Relaxed surfaces of Ru2Pt (R-3m)

Miller indices refer to the conventional cell with roughly a = 2.7 Å, c = 39.5 Å. A slab's termination, or an adsorbate's site, needn't be the most stable one. Unless it was free, the lattice is the bulk crystal's, which may come from another functional.

A (0001) slab with CO added as an adsorbate (1 C, 1 O, 8 Pt and 16 Ru atoms), relaxed in r2SCAN with the first 16 atoms held:
26
Lattice="5.4514 0 0 -2.7257 4.721 0 0 0 25.1816" pbc="T T F"
Pt 0 0 5.952
Pt 2.726 0 5.952
Pt -1.363 2.361 5.952
Pt 1.363 2.361 5.952
Ru 1.363 0.787 8.21
Ru 4.089 0.787 8.21
Ru 0 3.147 8.21
Ru 2.726 3.147 8.21
Ru 0 0 10.275
Ru 2.726 0 10.275
Ru -1.363 2.361 10.275
Ru 1.363 2.361 10.275
Ru 1.363 0.787 12.407
Ru 4.089 0.787 12.407
Ru 0 3.147 12.407
Ru 2.726 3.147 12.407
Ru -1.363 2.36 14.453
Ru 1.363 2.381 14.484
Ru 0.019 4.71 14.484
Ru 2.707 4.71 14.483
Pt 4.089 0.787 16.705
Pt -0.001 3.146 16.705
Pt 2.726 3.146 16.705
Pt 1.363 0.786 16.876
C 1.363 0.778 18.74
O 1.362 0.773 19.881

A (0001) slab with CO added as an adsorbate (1 C, 1 O, 8 Pt and 16 Ru atoms), relaxed in r2SCAN with the first 16 atoms held:
26
Lattice="5.4514 0 0 -2.7257 4.721 0 0 0 25.1816" pbc="T T F"
Pt 0 0 5.952
Pt 2.726 0 5.952
Pt -1.363 2.361 5.952
Pt 1.363 2.361 5.952
Ru 1.363 0.787 8.21
Ru 4.089 0.787 8.21
Ru 0 3.147 8.21
Ru 2.726 3.147 8.21
Ru 0 0 10.275
Ru 2.726 0 10.275
Ru -1.363 2.361 10.275
Ru 1.363 2.361 10.275
Ru 1.363 0.787 12.407
Ru 4.089 0.787 12.407
Ru 0 3.147 12.407
Ru 2.726 3.147 12.407
Ru 0 0 14.472
Ru 2.726 0.002 14.454
Ru -1.365 2.364 14.473
Ru 1.365 2.364 14.472
Pt 2.726 3.152 16.689
Pt 1.345 0.802 16.798
Pt 4.106 0.802 16.799
Pt 0 3.131 16.798
C 2.727 0.004 18.175
O 2.725 0.006 19.35

A (0001) slab with CO added as an adsorbate (1 C, 1 O, 8 Pt and 16 Ru atoms), relaxed in r2SCAN with the first 16 atoms held:
26
Lattice="5.4514 0 0 -2.7257 4.721 0 0 0 25.1816" pbc="T T F"
Pt 0 0 5.952
Pt 2.726 0 5.952
Pt -1.363 2.361 5.952
Pt 1.363 2.361 5.952
Ru 1.363 0.787 8.21
Ru 4.089 0.787 8.21
Ru 0 3.147 8.21
Ru 2.726 3.147 8.21
Ru 0 0 10.275
Ru 2.726 0 10.275
Ru -1.363 2.361 10.275
Ru 1.363 2.361 10.275
Ru 1.363 0.787 12.407
Ru 4.089 0.787 12.407
Ru 0 3.147 12.407
Ru 2.726 3.147 12.407
Ru 2.735 0.005 14.454
Ru 4.076 2.349 14.464
Ru 1.362 2.36 14.492
Ru 2.709 4.716 14.464
Pt 4.096 0.791 16.718
Pt 2.683 3.123 16.7
Pt 1.342 0.776 16.825
Pt -0.02 3.135 16.825
C -0.679 4.328 18.341
O -0.656 4.342 19.502

A (0001) slab (8 Pt and 16 Ru atoms), relaxed in HSE06+D4 with the first 16 atoms held:
24
Lattice="5.4514 0 0 -2.7257 4.721 0 0 0 25.1816" pbc="T T F"
Pt 0 0 5.952
Pt 2.726 0 5.952
Pt -1.363 2.361 5.952
Pt 1.363 2.361 5.952
Ru 1.363 0.787 8.21
Ru 4.089 0.787 8.21
Ru 0 3.147 8.21
Ru 2.726 3.147 8.21
Ru 0 0 10.275
Ru 2.726 0 10.275
Ru -1.363 2.361 10.275
Ru 1.363 2.361 10.275
Ru 1.363 0.787 12.407
Ru 4.089 0.787 12.407
Ru 0 3.147 12.407
Ru 2.726 3.147 12.407
Ru 0 0 14.442
Ru 2.726 0 14.442
Ru -1.363 2.361 14.442
Ru 1.363 2.361 14.442
Pt 1.363 0.787 16.639
Pt 4.089 0.787 16.639
Pt 0 3.147 16.639
Pt 2.726 3.147 16.639

A (0001) slab with CO added as an adsorbate (1 C, 1 O, 8 Pt and 16 Ru atoms), relaxed in HSE06+D4 with the first 16 atoms held:
26
Lattice="5.4514 0 0 -2.7257 4.721 0 0 0 25.1816" pbc="T T F"
Pt 0 0 5.952
Pt 2.726 0 5.952
Pt -1.363 2.361 5.952
Pt 1.363 2.361 5.952
Ru 1.363 0.787 8.21
Ru 4.089 0.787 8.21
Ru 0 3.147 8.21
Ru 2.726 3.147 8.21
Ru 0 0 10.275
Ru 2.726 0 10.275
Ru -1.363 2.361 10.275
Ru 1.363 2.361 10.275
Ru 1.363 0.787 12.407
Ru 4.089 0.787 12.407
Ru 0 3.147 12.407
Ru 2.726 3.147 12.407
Ru -1.363 2.36 14.437
Ru 1.363 2.388 14.445
Ru 0.024 4.707 14.446
Ru 2.702 4.707 14.446
Pt 4.089 0.787 16.625
Pt 0 3.147 16.624
Pt 2.726 3.147 16.625
Pt 1.363 0.787 16.745
C 1.363 0.793 18.599
O 1.362 0.797 19.733
